Relaxed structures: I4/mmm Nd2O2Te(103) on Fd-3m Ge(110)

2 cells of Nd2O2Te(103) on 3 of Ge(110), with [010] along [1-10]; the film is strained by −1.1% and −4.0% in the plane and +2.9% along its normal. The learned potential PET-MAD placed the film on the substrate, for up to three pairs of terminations. DFT then relaxed up to 6 Å on each side of the interface, with the rest of the substrate held and the rest of the film rigid, and the same atoms of each slab alone.

The interface (66 Ge, 6 H, 28 Nd, 28 O and 14 Te atoms), relaxed in r2SCAN+rVV10:
142
Lattice="4.0008 0 0 0 16.974 0 0 0 57.6" pbc="T T F"
H 0.011 1.942 7.175
H 2.002 5.136 7.172
H 0.011 7.6 7.175
H 2.002 10.793 7.172
H 0.011 13.258 7.175
H 2.002 16.451 7.172
Ge 0.004 2.852 8.417
Ge 2.004 4.229 8.417
Ge 0.004 8.509 8.417
Ge 2.004 9.887 8.417
Ge 0.004 14.168 8.417
Ge 2.004 15.545 8.417
Ge 2.004 0.001 10.389
Ge 0.004 1.418 10.388
Ge 2.004 5.659 10.389
Ge 0.004 7.076 10.388
Ge 2.004 11.317 10.389
Ge 0.004 12.734 10.388
Ge 0.002 2.829 12.391
Ge 2.003 4.246 12.391
Ge 0.002 8.487 12.391
Ge 2.003 9.904 12.391
Ge 0.002 14.145 12.391
Ge 2.003 15.562 12.391
Ge 2 0 14.392
Ge 0 1.415 14.392
Ge 2 5.658 14.392
Ge 0 7.072 14.392
Ge 2 11.316 14.392
Ge 0 12.73 14.392
Ge 0 2.829 16.392
Ge 2 4.244 16.392
Ge 0 8.487 16.392
Ge 2 9.902 16.392
Ge 0 14.145 16.392
Ge 2 15.559 16.392
Ge 2 0 18.392
Ge 0 1.415 18.392
Ge 2 5.658 18.392
Ge 0 7.072 18.392
Ge 2 11.316 18.392
Ge 0 12.73 18.392
Ge 0 2.829 20.393
Ge 2 4.244 20.393
Ge 0 8.487 20.393
Ge 2 9.902 20.393
Ge 0 14.145 20.393
Ge 2 15.559 20.393
Ge 2 0 22.393
Ge 0 1.415 22.393
Ge 2 5.658 22.393
Ge 0 7.072 22.393
Ge 2 11.316 22.393
Ge 0 12.73 22.393
Ge 4 2.828 24.396
Ge 2 4.234 24.359
Ge 4 8.487 24.405
Ge 2 9.89 24.388
Ge 4 14.144 24.405
Ge 2 15.581 24.433
Ge 4 7 26.348
Ge 2 0.105 26.415
Ge 2 5.584 26.385
Ge 2 11.285 26.4
Ge 4 12.714 26.395
Ge 4 1.519 26.481
Ge 2 15.43 28.225
Ge 4 8.479 28.367
Ge 4 2.997 28.455
Ge 1.999 4.478 28.534
Ge 2 9.934 28.451
Ge 4 13.965 28.473
O 2 16.125 30.026
O 4 7.634 30.063
Nd 4 5.248 30.951
Nd 2 13.723 31.036
Nd 4 16.922 31.011
Nd 1.999 8.445 31.175
Te 4 11.069 31.304
Te 2 2.507 31.389
O 1.999 6.246 31.746
O 4 14.77 31.783
O 4 4.857 33.27
O 1.999 13.372 33.32
Nd 1.999 5.718 34.045
Nd 4 2.653 34.124
Te 4 8.414 34.056
Nd 1.999 11.174 34.131
Nd 4 14.256 34.09
Te 1.999 16.894 34.106
O 1.999 3.582 34.906
O 4 12.08 34.905
O 3.999 2.195 36.414
O 1.999 10.682 36.414
Nd 1.999 3.155 37.166
Te 3.999 5.787 37.165
Nd 1.998 8.42 37.168
Nd 4 11.642 37.166
Te 1.999 14.274 37.165
Nd 3.998 16.907 37.168
O 1.998 0.889 37.924
O 3.998 9.376 37.924
O 1.999 8.017 39.441
O 3.999 16.504 39.441
Nd 1.999 0.49 40.193
Te 3.999 3.122 40.191
Nd 1.998 5.755 40.195
Nd 4 8.977 40.193
Te 1.999 11.609 40.191
Nd 3.998 14.242 40.195
O 3.998 6.711 40.951
O 1.998 15.198 40.951
O 1.999 5.352 42.467
O 3.999 13.839 42.467
Te 3.999 0.457 43.218
Nd 1.998 3.09 43.221
Nd 4 6.313 43.219
Te 1.999 8.944 43.218
Nd 3.998 11.577 43.221
Nd 1.999 14.8 43.219
O 3.998 4.046 43.977
O 1.998 12.534 43.977
O 1.998 2.709 45.538
O 3.998 11.196 45.538
Nd 1.995 0.495 46.258
Nd 3.995 8.982 46.258
Nd 3.996 3.648 46.351
Te 1.997 6.312 46.352
Nd 1.996 12.135 46.351
Te 3.997 14.799 46.352
O 3.997 1.399 47.084
O 1.996 9.886 47.084
O 1.996 0.09 48.614
O 3.997 8.577 48.614
Nd 3.995 1.034 49.381
Te 1.993 3.675 49.408
Nd 1.994 9.521 49.381
Te 3.994 12.162 49.408
Nd 3.99 6.408 49.452
Nd 1.99 14.895 49.452
O 1.995 7.314 50.187
O 3.995 15.801 50.187

The strained slab of I4/mmm Nd2O2Te(103) alone (28 Nd, 28 O and 14 Te atoms), relaxed in r2SCAN+rVV10:
70
Lattice="4.0008 0 0 0 16.974 0 0 0 33.6" pbc="T T F"
O 3.999 7.655 6.903
O 1.998 16.142 6.903
Nd 3.999 0.047 7.646
Nd 1.998 8.534 7.645
Te 1.998 2.818 7.704
Nd 3.999 5.482 7.748
Te 3.999 11.306 7.704
Nd 1.998 13.969 7.748
O 1.998 6.391 8.469
O 3.999 14.878 8.469
O 3.999 5.089 9.996
O 1.999 13.576 9.996
Te 1.999 0.158 10.686
Nd 3.999 2.857 10.711
Te 3.999 8.645 10.685
Nd 1.999 11.344 10.711
Nd 1.999 5.959 10.77
Nd 3.999 14.446 10.77
O 1.999 3.768 11.507
O 3.999 12.255 11.507
O 4 2.406 13.019
O 1.999 10.893 13.019
Nd 3.998 0.143 13.773
Nd 1.999 3.366 13.771
Te 3.999 5.997 13.77
Nd 1.998 8.63 13.773
Nd 4 11.853 13.771
Te 1.999 14.484 13.77
O 1.998 1.1 14.529
O 3.998 9.587 14.529
O 1.999 8.228 16.046
O 4 16.715 16.046
Nd 1.999 0.701 16.798
Te 3.999 3.332 16.796
Nd 1.998 5.965 16.8
Nd 4 9.188 16.798
Te 1.999 11.819 16.796
Nd 3.998 14.452 16.8
O 3.998 6.922 17.556
O 1.998 15.409 17.556
O 1.999 5.563 19.072
O 4 14.05 19.072
Te 3.999 0.667 19.823
Nd 1.998 3.3 19.826
Nd 4 6.523 19.824
Te 1.999 9.154 19.823
Nd 3.998 11.787 19.826
Nd 1.999 15.01 19.824
O 3.998 4.257 20.582
O 1.998 12.744 20.582
O 1.998 2.92 22.143
O 3.998 11.407 22.143
Nd 1.995 0.705 22.863
Nd 3.996 9.192 22.863
Nd 3.997 3.858 22.956
Te 1.997 6.523 22.957
Nd 1.996 12.345 22.956
Te 3.997 15.01 22.957
O 3.997 1.609 23.689
O 1.996 10.096 23.689
O 1.996 0.3 25.219
O 3.997 8.787 25.219
Nd 3.995 1.244 25.986
Te 1.994 3.885 26.013
Nd 1.995 9.731 25.986
Te 3.994 12.372 26.013
Nd 3.991 6.618 26.057
Nd 1.99 15.105 26.057
O 1.995 7.524 26.792
O 3.996 16.011 26.792
